Relaxed structures: Fm-3m BaF2(110) on P-4m2 InGaSb2(100) [zincblende (110)]

1 cell of BaF2(110) on 1 of InGaSb2(100), with [1-10] along [010]; the film is strained by +3.8% and +2.1% in the plane and −2.7% along its normal. The learned potential PET-MAD placed the film on the substrate, for up to three pairs of terminations. DFT then relaxed up to 6 Å on each side of the interface, with the rest of the substrate held and the rest of the film rigid, and the same atoms of each slab alone.

The interface (9 Ba, 18 F, 5 Ga, 5 In and 10 Sb atoms), relaxed in r2SCAN+rVV10:
47
Lattice="4.4447 0 0 0 6.3882 0 0 0 53.76" pbc="T T F"
Sb 2.215 4.46 7.18
In 4.438 5.939 7.931
Sb 0.003 1.752 9.622
Ga 2.228 3.246 9.562
In 0 0 11.84
Sb 2.222 4.681 11.84
Sb 0 1.708 14.062
Ga 2.222 3.194 14.062
In 0 0 16.285
Sb 2.222 4.681 16.285
Sb 0 1.708 18.507
Ga 2.222 3.194 18.507
In 0 0 20.729
Sb 2.222 4.681 20.729
Ga 2.223 3.192 22.945
Sb 0.001 1.699 22.974
In 0.002 0.026 25.236
Sb 2.224 4.699 25.155
Ga 2.225 2.898 27.11
Sb 0.003 1.568 27.584
F 2.225 3.767 28.884
Ba 0.003 5.129 29.614
F 2.226 6.215 30.111
Ba 2.226 1.855 31.615
F 0.004 3.462 31.59
F 0.004 0.391 31.751
F 2.226 3.519 33.744
F 2.227 0.288 33.77
Ba 0.004 5.096 33.765
F 0.006 0.329 35.886
Ba 2.227 1.901 35.886
F 0.003 3.473 35.885
F 2.225 0.279 38.004
F 2.228 3.523 38.004
Ba 0.004 5.095 38.004
F 0.006 0.329 40.123
Ba 2.227 1.901 40.123
F 0.003 3.473 40.122
Ba 0.002 5.095 42.23
F 2.226 0.28 42.266
F 2.227 3.521 42.267
F 0.006 0.328 44.365
F 0.003 3.476 44.366
Ba 2.225 1.902 44.469
Ba 0.003 5.094 46.343
F 2.227 0.125 46.42
F 2.228 3.669 46.434

The strained slab of Fm-3m BaF2(110) alone (9 Ba and 18 F atoms), relaxed in r2SCAN+rVV10:
27
Lattice="4.4447 0 0 0 6.3882 0 0 0 30.24" pbc="T T F"
F 2.232 0.121 6.707
F 2.233 3.637 6.707
Ba 0.011 5.072 6.781
Ba 2.231 1.875 8.672
F 0.01 0.301 8.763
F 0.011 3.45 8.761
F 2.232 0.249 10.866
F 2.232 3.496 10.867
Ba 0.009 5.066 10.902
F 0.012 0.298 13.002
Ba 2.233 1.87 13.002
F 0.009 3.442 13.002
F 2.231 0.248 15.12
F 2.234 3.493 15.121
Ba 0.01 5.064 15.121
F 0.012 0.298 17.239
Ba 2.233 1.87 17.239
F 0.009 3.442 17.238
Ba 0.008 5.064 19.346
F 2.232 0.249 19.382
F 2.233 3.49 19.383
F 0.012 0.297 21.482
F 0.009 3.445 21.483
Ba 2.231 1.871 21.585
F 2.233 0.094 23.537
Ba 0.009 5.063 23.46
F 2.234 3.639 23.551

The interface (9 Ba, 18 F, 5 Ga, 5 In and 10 Sb atoms), relaxed in r2SCAN+rVV10:
47
Lattice="4.4447 0 0 0 6.3882 0 0 0 53.76" pbc="T T F"
Sb 4.442 1.559 7.106
Ga 2.219 2.757 7.966
In 0.003 0.079 9.539
Sb 2.222 4.736 9.699
Sb 0 1.708 11.866
Ga 2.222 3.194 11.866
In 0 0 14.089
Sb 2.222 4.681 14.089
Sb 0 1.708 16.311
Ga 2.222 3.194 16.311
In 0 0 18.533
Sb 2.222 4.681 18.533
Sb 0 1.708 20.756
Ga 2.222 3.194 20.756
Sb 2.224 4.709 22.945
In 0.002 0.035 23.022
Ga 2.226 3.275 25.176
Sb 0.003 1.775 25.255
In 0.005 6.109 27.167
Sb 2.227 4.54 27.48
F 0.006 0.348 29.327
Ba 2.229 1.884 29.781
F 0.006 3.079 30.083
Ba 0.007 5.038 31.721
F 2.229 0.231 31.75
F 2.229 3.531 31.839
F 0.007 0.31 33.869
Ba 2.23 1.883 33.907
F 0.008 3.461 33.888
F 2.228 0.262 36.012
F 2.231 3.506 36.013
Ba 0.008 5.078 36.012
F 0.009 0.312 38.131
Ba 2.23 1.884 38.131
F 0.006 3.456 38.13
F 2.228 0.262 40.249
F 2.231 3.506 40.249
Ba 0.008 5.078 40.249
F 0.008 0.31 42.393
Ba 2.228 1.884 42.357
F 0.007 3.457 42.393
F 2.229 0.265 44.493
F 2.232 3.505 44.492
Ba 0.006 5.079 44.595
Ba 2.228 1.883 46.47
F 0.009 3.302 46.547
F 0.009 0.458 46.561
